Relaxed structures: amorphous Al0.7Dy0.3O1.5 on GaN

The learned potential PET-MAD made the insulator by melting and quenching. DFT then relaxed each cell, the stacks only partly.

A periodic stack with two interfaces, and hydrogen caps where the channel is cut (Al35Dy15Ga120H18N120O84), relaxed in r2SCAN:
392
Lattice="9.5674 5.5237 0 -9.5674 5.5237 0 0 0 47.4227" pbc="T T T"
Ga -4.76 2.772 0.025
Ga 3.196 5.496 0.043
Ga -1.551 2.759 0.065
Ga -6.383 5.481 0.129
Ga 6.418 5.552 0.121
Ga -4.825 8.216 0.08
Ga 1.625 8.247 0.075
N 0.036 1.82 0.639
N -4.729 4.611 0.639
N -1.585 4.631 0.561
N 1.591 4.555 0.599
N 4.807 4.573 0.629
N -3.157 7.358 0.564
N -1.565 10.13 0.644
N 3.148 1.817 0.696
N -3.175 1.863 0.706
N 0.013 7.346 0.665
N 3.23 7.351 0.657
N 1.586 10.085 0.676
Ga -1.594 4.617 2.545
Ga 0.013 1.837 2.582
Ga 3.172 1.844 2.615
Ga -3.188 1.851 2.625
Ga -4.765 4.607 2.587
Ga 1.584 4.589 2.558
Ga 4.784 4.599 2.599
Ga -3.179 7.357 2.559
Ga 0.001 7.357 2.593
Ga 3.196 7.367 2.606
Ga -1.582 10.125 2.594
Ga 1.587 10.122 2.608
N 0 0 3.237
N -4.784 2.762 3.237
N -1.595 2.762 3.237
N 1.595 2.762 3.237
N 4.784 2.762 3.237
N -6.378 5.524 3.237
N -3.189 5.524 3.237
N 0 5.524 3.237
N 3.189 5.524 3.237
N 6.378 5.524 3.237
N -1.595 8.286 3.237
N 1.595 8.286 3.237
Ga 0 0 5.194
Ga -4.784 2.762 5.194
Ga -1.595 2.762 5.194
Ga 1.595 2.762 5.194
Ga 4.784 2.762 5.194
Ga -6.378 5.524 5.194
Ga -3.189 5.524 5.194
Ga 0 5.524 5.194
Ga 3.189 5.524 5.194
Ga 6.378 5.524 5.194
Ga -1.595 8.286 5.194
Ga 1.595 8.286 5.194
N -3.189 1.841 5.835
N 0 1.841 5.835
N 3.189 1.841 5.835
N -7.973 4.603 5.835
N -4.784 4.603 5.835
N -1.595 4.603 5.835
N 1.595 4.603 5.835
N 4.784 4.603 5.835
N 7.973 4.603 5.835
N -3.189 7.365 5.835
N 0 7.365 5.835
N 3.189 7.365 5.835
Ga -3.189 1.841 7.792
Ga 0 1.841 7.792
Ga 3.189 1.841 7.792
Ga -7.973 4.603 7.792
Ga -4.784 4.603 7.792
Ga -1.595 4.603 7.792
Ga 1.595 4.603 7.792
Ga 4.784 4.603 7.792
Ga 7.973 4.603 7.792
Ga -3.189 7.365 7.792
Ga 0 7.365 7.792
Ga 3.189 7.365 7.792
N 0 0 8.432
N -4.784 2.762 8.432
N -1.595 2.762 8.432
N 1.595 2.762 8.432
N 4.784 2.762 8.432
N -6.378 5.524 8.432
N -3.189 5.524 8.432
N 0 5.524 8.432
N 3.189 5.524 8.432
N 6.378 5.524 8.432
N -1.595 8.286 8.432
N 1.595 8.286 8.432
Ga 0 0 10.389
Ga -4.784 2.762 10.389
Ga -1.595 2.762 10.389
Ga 1.595 2.762 10.389
Ga 4.784 2.762 10.389
Ga -6.378 5.524 10.389
Ga -3.189 5.524 10.389
Ga 0 5.524 10.389
Ga 3.189 5.524 10.389
Ga 6.378 5.524 10.389
Ga -1.595 8.286 10.389
Ga 1.595 8.286 10.389
N -3.189 1.841 11.029
N 0 1.841 11.029
N 3.189 1.841 11.029
N -7.973 4.603 11.029
N -4.784 4.603 11.029
N -1.595 4.603 11.029
N 1.595 4.603 11.029
N 4.784 4.603 11.029
N 7.973 4.603 11.029
N -3.189 7.365 11.029
N 0 7.365 11.029
N 3.189 7.365 11.029
H -3.189 1.841 12.049
H 0 1.841 12.049
H 3.189 1.841 12.049
H -7.973 4.603 12.049
H -1.595 4.603 12.049
H 4.784 4.603 12.049
H -3.189 7.365 12.049
H 0 7.365 12.049
H 3.189 7.365 12.049
H -3.189 1.841 16.009
H 0 1.841 16.009
H 3.189 1.841 16.009
H -7.973 4.603 16.009
H -1.595 4.603 16.009
H 4.784 4.603 16.009
H -3.189 7.365 16.009
H 0 7.365 16.009
H 3.189 7.365 16.009
N -3.189 1.841 17.029
N 0 1.841 17.029
N 3.189 1.841 17.029
N -7.973 4.603 17.029
N -4.784 4.603 17.029
N -1.595 4.603 17.029
N 1.595 4.603 17.029
N 4.784 4.603 17.029
N 7.973 4.603 17.029
N -3.189 7.365 17.029
N 0 7.365 17.029
N 3.189 7.365 17.029
Ga 0 0 17.669
Ga -4.784 2.762 17.669
Ga -1.595 2.762 17.669
Ga 1.595 2.762 17.669
Ga 4.784 2.762 17.669
Ga -6.378 5.524 17.669
Ga -3.189 5.524 17.669
Ga 0 5.524 17.669
Ga 3.189 5.524 17.669
Ga 6.378 5.524 17.669
Ga -1.595 8.286 17.669
Ga 1.595 8.286 17.669
N 0 0 19.626
N -4.784 2.762 19.626
N -1.595 2.762 19.626
N 1.595 2.762 19.626
N 4.784 2.762 19.626
N -6.378 5.524 19.626
N -3.189 5.524 19.626
N 0 5.524 19.626
N 3.189 5.524 19.626
N 6.378 5.524 19.626
N -1.595 8.286 19.626
N 1.595 8.286 19.626
Ga -3.189 1.841 20.266
Ga 0 1.841 20.266
Ga 3.189 1.841 20.266
Ga -7.973 4.603 20.266
Ga -4.784 4.603 20.266
Ga -1.595 4.603 20.266
Ga 1.595 4.603 20.266
Ga 4.784 4.603 20.266
Ga 7.973 4.603 20.266
Ga -3.189 7.365 20.266
Ga 0 7.365 20.266
Ga 3.189 7.365 20.266
N -3.189 1.841 22.223
N 0 1.841 22.223
N 3.189 1.841 22.223
N -7.973 4.603 22.223
N -4.784 4.603 22.223
N -1.595 4.603 22.223
N 1.595 4.603 22.223
N 4.784 4.603 22.223
N 7.973 4.603 22.223
N -3.189 7.365 22.223
N 0 7.365 22.223
N 3.189 7.365 22.223
Ga 0 0 22.863
Ga -4.784 2.762 22.863
Ga -1.595 2.762 22.863
Ga 1.595 2.762 22.863
Ga 4.784 2.762 22.863
Ga -6.378 5.524 22.863
Ga -3.189 5.524 22.863
Ga 0 5.524 22.863
Ga 3.189 5.524 22.863
Ga 6.378 5.524 22.863
Ga -1.595 8.286 22.863
Ga 1.595 8.286 22.863
N 0 0 24.82
N -4.784 2.762 24.82
N -1.595 2.762 24.82
N 1.595 2.762 24.82
N 4.784 2.762 24.82
N -6.378 5.524 24.82
N -3.189 5.524 24.82
N 0 5.524 24.82
N 3.189 5.524 24.82
N 6.378 5.524 24.82
N -1.595 8.286 24.82
N 1.595 8.286 24.82
Ga -3.186 1.845 25.43
Ga 3.182 7.357 25.45
Ga 0.003 1.843 25.507
Ga 3.19 1.841 25.45
Ga -7.978 4.613 25.453
Ga -4.778 4.614 25.477
Ga -1.603 4.605 25.463
Ga 1.603 4.604 25.472
Ga 4.772 4.604 25.501
Ga 7.974 4.611 25.456
Ga -3.194 7.36 25.464
Ga -0.01 7.365 25.476
N -3.2 1.866 27.36
N -8.007 4.632 27.382
N -1.622 4.605 27.405
N 1.606 4.614 27.414
N 7.951 4.647 27.388
N -6.379 7.357 27.356
N -3.209 7.355 27.394
N 3.152 7.363 27.381
N -0.004 1.862 27.524
N -4.772 4.62 27.455
N 4.747 4.623 27.506
N -0.054 7.367 27.457
Ga 4.755 8.285 27.945
Ga -1.635 2.776 28.049
Ga -6.4 5.528 28.032
Ga -0.005 5.501 28.013
Ga 6.352 5.571 28.002
Ga -1.663 8.322 28.034
Ga 1.552 8.319 27.988
Ga 1.654 2.773 28.084
Ga -3.183 5.554 28.117
Ga -4.803 8.261 28.072
Ga -0.011 11.038 28.108
Ga 3.141 5.557 28.157
O -0.05 5.04 29.805
O -6.515 5.6 29.844
O 4.708 7.936 29.775
O 1.742 8.43 29.787
O -2.09 8.675 29.785
O -2.04 2.948 29.93
O 2.116 2.855 29.861
O 6.576 5.897 29.869
O -4.834 7.92 29.854
O -2.824 5.622 29.995
O 2.874 5.849 30.036
O -0.18 10.749 29.96
Al 7.77 4.738 30.474
Al 3.099 7.577 30.486
Al -3.376 1.961 30.637
Al -1.549 4.539 30.578
Al -6.303 7.171 30.658
Dy 1.508 4.483 31.217
Dy -7.976 4.642 31.279
Dy -3.208 7.393 31.273
O 1.907 1.252 31.898
O 3.136 8.519 31.946
O 7.362 4.54 32.148
O -1.005 4.44 32.24
O -5.18 7.032 32.2
O -3.647 2.151 32.345
O -1.11 7.4 32.254
O 1.274 5.713 32.921
Al -1.195 8.942 33.107
O 0.4 9.693 33.229
Al -0.499 6.062 33.289
Al -6.613 7.024 33.275
Al 4.125 8.066 33.346
O 3.899 6.298 33.654
Dy -2.43 3.457 33.949
O 2.827 3.054 33.99
Dy 5.816 5.251 33.978
O -4.533 3.88 34.174
O -6.838 5.501 34.246
O -2.054 5.738 34.207
O -2.543 8.67 34.228
Al 2.149 6.441 34.335
O 2.618 8.241 34.554
Al 1.551 9.648 34.566
O 0.349 6.946 34.725
O 6.792 6.83 34.944
Al -5.271 5.153 35.105
Al -2.719 7.124 35.081
Al 3.186 3.705 35.539
O -4.385 6.658 35.498
O 4.826 4.391 35.811
O 2.287 5.261 35.767
O -1.989 3.483 36.106
O 0.502 9.491 36.062
Al 0.149 7.731 36.248
O -1.588 7.528 36.442
Al -2.241 1.759 36.575
O -5.838 5.054 36.727
O -0.68 0.994 36.771
O 2.871 2.471 36.831
Al -5.357 6.821 37.287
Al 1.684 5.544 37.431
Al -0.29 10.472 37.384
Al -1.43 4.322 37.567
O 0.342 4.415 37.599
O 1.183 7.218 37.554
Dy 5.168 4.644 37.878
O 6.125 6.695 37.855
O -4.033 7.955 37.895
Dy 0.887 2.175 38.017
O -2.475 5.643 38.028
Al -2.33 7.461 38.009
O -1.66 9.65 38.23
O -8.527 5.444 38.413
Dy -6.72 4.273 38.514
O -1.584 2.882 38.58
O 2.958 4.986 38.599
O -5.71 6.131 38.964
Al -3.107 2.308 39.213
O -4.489 3.436 39.48
O -2.007 7.531 39.745
O 1.785 2.638 39.937
Dy -3.605 5.83 39.943
Al -1.7 9.234 39.984
Al 2.255 4.296 40.125
O -6.72 4.37 40.816
O 6.462 4.5 40.818
O 0.962 5.312 40.816
O -0.17 9.386 40.796
O -2.836 1.793 40.897
Al -5.38 3.262 41.03
O -2.122 4.611 40.982
O 3.318 7.263 41.091
O -4.606 7.377 41.085
Dy -6.716 6.599 41.196
O 3.574 4.295 41.384
Dy 0.983 7.546 41.625
Al 5.269 3.429 41.687
Al -0.539 4.936 41.715
Al -2.511 3.212 42.063
Al 6.685 6.006 42.132
Al 3.494 5.919 42.175
Al 0.083 10.386 42.223
O -4.29 3.844 42.297
O 1.03 0.776 42.416
O -0.745 6.498 42.54
O -0.748 3.473 42.678
O 8.164 5.465 42.871
O 5.071 5.691 42.879
O 2.17 6.358 43.245
O -3.572 8.655 43.288
O 0.595 9.038 43.274
O -2.729 1.989 43.393
O -5.91 6.52 43.406
Dy -0.229 1.76 43.995
Dy -2.145 7.142 44.06
Dy -4.911 4.698 44.286
Dy 4.959 4.482 44.715
Al 1.737 6.39 44.939
Al -6.451 7.093 44.961
Al 0.296 9.204 44.978
Al -3.113 1.919 45.078
O -3.23 5.671 45.343
O 1.605 2.369 45.431
O 0.223 5.724 45.504
O -1.246 8.423 45.548
O 0.153 10.852 45.542
O -4.507 2.866 45.59
O 3.162 5.564 45.62
O 1.595 8.119 45.617
O -1.583 2.497 45.691
O 4.393 2.621 45.681
O -6.332 5.505 45.741
O 6.308 5.784 45.697
Ga -3.174 5.525 47.246
Ga 1.59 2.721 47.302
Ga 0.023 5.529 47.305
Ga -9.536 5.527 47.37
Ga -1.537 8.299 47.414

A periodic stack with two interfaces, and hydrogen caps where the channel is cut (Al35Dy15Ga120H18N120O84), relaxed in r2SCAN:
392
Lattice="9.5674 5.5237 0 -9.5674 5.5237 0 0 0 45.7698" pbc="T T T"
Ga 6.428 5.59 0.004
Ga 0.01 0.014 0.091
Ga -1.559 8.342 0.089
Ga 1.629 2.789 0.331
N -3.121 1.921 0.617
N 0.002 1.903 0.628
N 3.252 1.89 0.616
N -4.735 4.665 0.613
N -1.556 4.713 0.645
N 1.621 4.652 0.602
N 4.787 4.685 0.597
N 0.04 7.396 0.65
N 3.217 7.41 0.563
N -7.942 4.637 0.677
N 7.975 4.646 0.718
N -3.146 7.413 0.695
Ga 3.195 7.374 2.543
Ga -0.023 1.842 2.619
Ga -3.182 1.853 2.568
Ga -7.966 4.598 2.603
Ga -4.77 4.608 2.567
Ga -1.594 4.622 2.579
Ga 1.598 4.637 2.608
Ga 4.783 4.619 2.562
Ga 7.965 4.605 2.628
Ga -6.35 7.358 2.615
Ga -3.181 7.364 2.61
Ga 0.006 7.37 2.59
N 0 0 3.237
N -4.784 2.762 3.237
N -1.595 2.762 3.237
N 1.595 2.762 3.237
N 4.784 2.762 3.237
N -6.378 5.524 3.237
N -3.189 5.524 3.237
N 0 5.524 3.237
N 3.189 5.524 3.237
N 6.378 5.524 3.237
N -1.595 8.286 3.237
N 1.595 8.286 3.237
Ga 0 0 5.194
Ga -4.784 2.762 5.194
Ga -1.595 2.762 5.194
Ga 1.595 2.762 5.194
Ga 4.784 2.762 5.194
Ga -6.378 5.524 5.194
Ga -3.189 5.524 5.194
Ga 0 5.524 5.194
Ga 3.189 5.524 5.194
Ga 6.378 5.524 5.194
Ga -1.595 8.286 5.194
Ga 1.595 8.286 5.194
N -3.189 1.841 5.835
N 0 1.841 5.835
N 3.189 1.841 5.835
N -7.973 4.603 5.835
N -4.784 4.603 5.835
N -1.595 4.603 5.835
N 1.595 4.603 5.835
N 4.784 4.603 5.835
N 7.973 4.603 5.835
N -3.189 7.365 5.835
N 0 7.365 5.835
N 3.189 7.365 5.835
Ga -3.189 1.841 7.792
Ga 0 1.841 7.792
Ga 3.189 1.841 7.792
Ga -7.973 4.603 7.792
Ga -4.784 4.603 7.792
Ga -1.595 4.603 7.792
Ga 1.595 4.603 7.792
Ga 4.784 4.603 7.792
Ga 7.973 4.603 7.792
Ga -3.189 7.365 7.792
Ga 0 7.365 7.792
Ga 3.189 7.365 7.792
N 0 0 8.432
N -4.784 2.762 8.432
N -1.595 2.762 8.432
N 1.595 2.762 8.432
N 4.784 2.762 8.432
N -6.378 5.524 8.432
N -3.189 5.524 8.432
N 0 5.524 8.432
N 3.189 5.524 8.432
N 6.378 5.524 8.432
N -1.595 8.286 8.432
N 1.595 8.286 8.432
Ga 0 0 10.389
Ga -4.784 2.762 10.389
Ga -1.595 2.762 10.389
Ga 1.595 2.762 10.389
Ga 4.784 2.762 10.389
Ga -6.378 5.524 10.389
Ga -3.189 5.524 10.389
Ga 0 5.524 10.389
Ga 3.189 5.524 10.389
Ga 6.378 5.524 10.389
Ga -1.595 8.286 10.389
Ga 1.595 8.286 10.389
N -3.189 1.841 11.029
N 0 1.841 11.029
N 3.189 1.841 11.029
N -7.973 4.603 11.029
N -4.784 4.603 11.029
N -1.595 4.603 11.029
N 1.595 4.603 11.029
N 4.784 4.603 11.029
N 7.973 4.603 11.029
N -3.189 7.365 11.029
N 0 7.365 11.029
N 3.189 7.365 11.029
H -3.189 1.841 12.049
H 0 1.841 12.049
H 3.189 1.841 12.049
H -7.973 4.603 12.049
H -1.595 4.603 12.049
H 4.784 4.603 12.049
H -3.189 7.365 12.049
H 0 7.365 12.049
H 3.189 7.365 12.049
H -3.189 1.841 16.009
H 0 1.841 16.009
H 3.189 1.841 16.009
H -7.973 4.603 16.009
H -1.595 4.603 16.009
H 4.784 4.603 16.009
H -3.189 7.365 16.009
H 0 7.365 16.009
H 3.189 7.365 16.009
N -3.189 1.841 17.029
N 0 1.841 17.029
N 3.189 1.841 17.029
N -7.973 4.603 17.029
N -4.784 4.603 17.029
N -1.595 4.603 17.029
N 1.595 4.603 17.029
N 4.784 4.603 17.029
N 7.973 4.603 17.029
N -3.189 7.365 17.029
N 0 7.365 17.029
N 3.189 7.365 17.029
Ga 0 0 17.669
Ga -4.784 2.762 17.669
Ga -1.595 2.762 17.669
Ga 1.595 2.762 17.669
Ga 4.784 2.762 17.669
Ga -6.378 5.524 17.669
Ga -3.189 5.524 17.669
Ga 0 5.524 17.669
Ga 3.189 5.524 17.669
Ga 6.378 5.524 17.669
Ga -1.595 8.286 17.669
Ga 1.595 8.286 17.669
N 0 0 19.626
N -4.784 2.762 19.626
N -1.595 2.762 19.626
N 1.595 2.762 19.626
N 4.784 2.762 19.626
N -6.378 5.524 19.626
N -3.189 5.524 19.626
N 0 5.524 19.626
N 3.189 5.524 19.626
N 6.378 5.524 19.626
N -1.595 8.286 19.626
N 1.595 8.286 19.626
Ga -3.189 1.841 20.266
Ga 0 1.841 20.266
Ga 3.189 1.841 20.266
Ga -7.973 4.603 20.266
Ga -4.784 4.603 20.266
Ga -1.595 4.603 20.266
Ga 1.595 4.603 20.266
Ga 4.784 4.603 20.266
Ga 7.973 4.603 20.266
Ga -3.189 7.365 20.266
Ga 0 7.365 20.266
Ga 3.189 7.365 20.266
N -3.189 1.841 22.223
N 0 1.841 22.223
N 3.189 1.841 22.223
N -7.973 4.603 22.223
N -4.784 4.603 22.223
N -1.595 4.603 22.223
N 1.595 4.603 22.223
N 4.784 4.603 22.223
N 7.973 4.603 22.223
N -3.189 7.365 22.223
N 0 7.365 22.223
N 3.189 7.365 22.223
Ga 0 0 22.863
Ga -4.784 2.762 22.863
Ga -1.595 2.762 22.863
Ga 1.595 2.762 22.863
Ga 4.784 2.762 22.863
Ga -6.378 5.524 22.863
Ga -3.189 5.524 22.863
Ga 0 5.524 22.863
Ga 3.189 5.524 22.863
Ga 6.378 5.524 22.863
Ga -1.595 8.286 22.863
Ga 1.595 8.286 22.863
N 0 0 24.82
N -4.784 2.762 24.82
N -1.595 2.762 24.82
N 1.595 2.762 24.82
N 4.784 2.762 24.82
N -6.378 5.524 24.82
N -3.189 5.524 24.82
N 0 5.524 24.82
N 3.189 5.524 24.82
N 6.378 5.524 24.82
N -1.595 8.286 24.82
N 1.595 8.286 24.82
Ga 0.006 1.825 25.44
Ga -1.597 4.607 25.418
Ga 6.36 7.368 25.444
Ga -4.803 4.606 25.495
Ga 1.599 4.592 25.473
Ga 4.775 4.593 25.455
Ga -6.388 7.351 25.488
Ga -3.194 7.362 25.474
Ga 0.008 7.366 25.493
Ga 3.184 7.371 25.513
Ga -1.59 10.108 25.461
Ga 1.594 10.115 25.526
N -1.616 4.569 27.325
N -0.022 1.751 27.357
N 1.606 4.541 27.433
N 4.753 4.547 27.4
N -4.87 4.597 27.446
N -6.434 7.312 27.439
N -3.245 7.309 27.425
N 0.006 7.304 27.447
N 6.315 7.341 27.384
N -1.631 10.015 27.397
N 3.173 7.345 27.501
N 1.553 10.054 27.504
Ga -1.605 2.716 27.863
Ga 6.368 5.478 27.923
Ga -0.015 5.436 27.99
Ga -3.234 5.455 28.018
Ga -4.845 8.212 28.041
Ga 1.54 2.686 28.085
Ga 3.186 5.486 28.059
Ga -1.636 8.167 28.106
Ga 4.761 8.296 28.141
Ga -0.07 10.967 28.079
Ga -6.459 5.51 28.215
Ga 1.562 8.22 28.226
O -1.63 2.609 29.692
O -0.043 5.135 29.837
O -2.984 5.178 29.803
O 6.332 5.409 29.777
O 1.216 2.509 29.886
O 4.568 2.923 29.886
O 9.184 5.324 29.898
O 3.39 5.45 29.947
O -1.561 7.675 29.887
O -4.695 3.108 29.982
O -6.755 5.639 30.049
O 1.586 8.049 30.134
Al 4.893 4.63 30.424
Al -1.566 5.965 30.603
Al -3.011 3.394 30.67
Al 7.754 6.202 30.748
Al -0.207 3.294 30.782
Al 1.408 0.982 31.034
Dy 1.699 6.025 31.276
Dy -0.353 8.91 31.388
Dy -6.271 3.735 31.454
O -2.964 1.846 31.629
O -1.719 4.313 31.619
Al -5.339 7.854 31.587
O -0.294 1.631 31.654
O -8.133 4.898 32.011
O -0.62 6.574 32.035
O 4.923 3.984 32.066
O 7.598 4.825 32.092
O 2.551 2.091 32.221
O 0.687 4.112 32.21
O -4.307 6.695 32.253
O 2.573 7.385 32.843
Al -0.755 4.98 33.074
O -4.798 4.121 33.215
Al 6.253 4.29 33.186
Dy -1.769 1.563 33.412
Al 1.807 3.282 33.377
O 0.037 8.833 33.611
O 2.755 4.699 33.666
Al -4.213 5.751 33.661
Al 1.06 10.231 33.731
O 0.039 0.491 34.141
O -1.293 3.561 34.077
O 6.152 5.692 34.229
O -2.49 5.771 34.249
Al 2.13 6.221 34.196
O 0.371 5.84 34.371
O -3.115 8.553 34.437
O -7.022 4.69 34.677
Dy -0.987 7.516 34.909
O 1.156 2.707 35.029
Dy 4.069 8.608 35.059
Al -2.157 4.406 35.337
O -5.043 6.43 35.301
Al 0.113 1.245 35.689
O 2.76 6.939 35.67
O -1.673 1.326 35.822
Al -3.917 7.789 35.843
Al 6.677 5.58 35.874
O -3.543 3.57 36.031
Al -6.624 5.69 36.127
Al 0.612 3.723 36.425
O -0.968 4.434 36.606
O -8.521 5.559 36.616
O -2.494 7.218 36.725
O -0.007 8.402 36.815
O 4.832 3.427 36.97
O 5.505 6.263 36.992
O 7.318 4.413 37.093
O -6.477 4.156 37.161
O 0.065 2.216 37.333
O 2.13 4.151 37.251
Al 1.238 9.428 37.528
Dy -2.37 2.473 37.587
O -6.726 6.881 37.576
Dy 2.729 6.22 37.72
Al 3.371 3.019 37.811
Al -1.606 8.315 37.765
Al 5.793 4.758 38.123
Al 1.137 1.182 38.275
O 2.013 8.047 38.925
O -8.521 5.076 39.056
O 4.295 5.468 39.087
O 0.854 5.529 39.242
O -3.129 8.771 39.154
O -1.61 3.793 39.33
O 6.828 6.056 39.278
O -0.697 8.059 39.337
O -4.235 2.942 39.435
Dy -6.226 4.483 39.431
O 3.852 2.733 39.533
O 1.087 2.544 39.658
O -4.178 5.676 39.685
Al 0.051 4.071 39.878
Al 5.294 6.709 39.861
Al 0.727 7.165 39.874
Al -4.128 7.496 39.916
Al -3.129 4.263 40.021
Dy -1.401 10.007 40.268
Al 2.525 2.493 40.7
O -6.804 6.372 41.212
O -6.291 3.887 41.553
O 5.009 6.549 41.602
O -0.104 4.343 41.661
O 1.3 6.775 41.661
O -4.185 7.427 41.68
O 2.569 3.848 41.84
O -2.941 4.203 41.773
O 8.363 6.082 41.862
O -0.061 9.196 41.931
O -2.688 9.4 42.023
O -1.449 6.736 42.147
Dy 4.733 4.364 42.482
Dy -8.113 5.13 42.51
Al 1.358 5.065 42.465
Dy -4.865 5.444 42.462
Dy -2.671 1.992 42.65
Dy 3.302 7.605 42.706
Al -1.505 4.983 42.796
Al 0.004 7.632 42.855
Al -2.822 7.71 42.911
Al 8.1 4.734 43.12
O 3.048 5.514 43.751
O 0.154 5.662 43.832
O -4.602 2.831 43.883
O -1.524 3.373 43.912
O 6.635 5.632 43.944
O -3.021 5.888 43.876
O 1.472 8.291 43.883
O -6.452 5.547 43.953
O -4.287 8.42 43.995
O -1.43 8.46 44.012
O -0.077 10.95 44.078
Ga 3.201 5.574 45.64
Ga -4.717 2.829 45.713
Ga -1.561 2.915 45.701
Ga -3.148 5.618 45.721
Ga 0.031 5.588 45.709
Ga 1.594 8.346 45.731
Ga 4.886 2.829 45.763
Ga -6.361 5.54 45.76
